Relaxed crystal structures

Mg2CdAs2 (P-3m1), relaxed in HSE06:
{"group": "P-3m1", "cell": {"a": 4.328, "c": 6.785}, "sites": [["As", "2d", "1/3", "2/3", 0.2388], ["Mg", "2d", "1/3", "2/3", 0.644], ["Cd", "1a", 0, 0, 0]]}

Sb2Se3 (P-3m1), relaxed in HSE06:
{"group": "P-3m1", "cell": {"a": 4.026, "c": 10.431}, "sites": [["Sb", "2d", "1/3", "2/3", 0.1804], ["Se", "2d", "1/3", "2/3", 0.6731], ["Se", "1a", 0, 0, 0]]}

Li2ThAs2 (P-3m1), relaxed in HSE06:
{"group": "P-3m1", "cell": {"a": 4.288, "c": 6.956}, "sites": [["As", "2d", "1/3", "2/3", 0.239], ["Li", "2d", "1/3", "2/3", 0.6214], ["Th", "1a", 0, 0, 0]]}
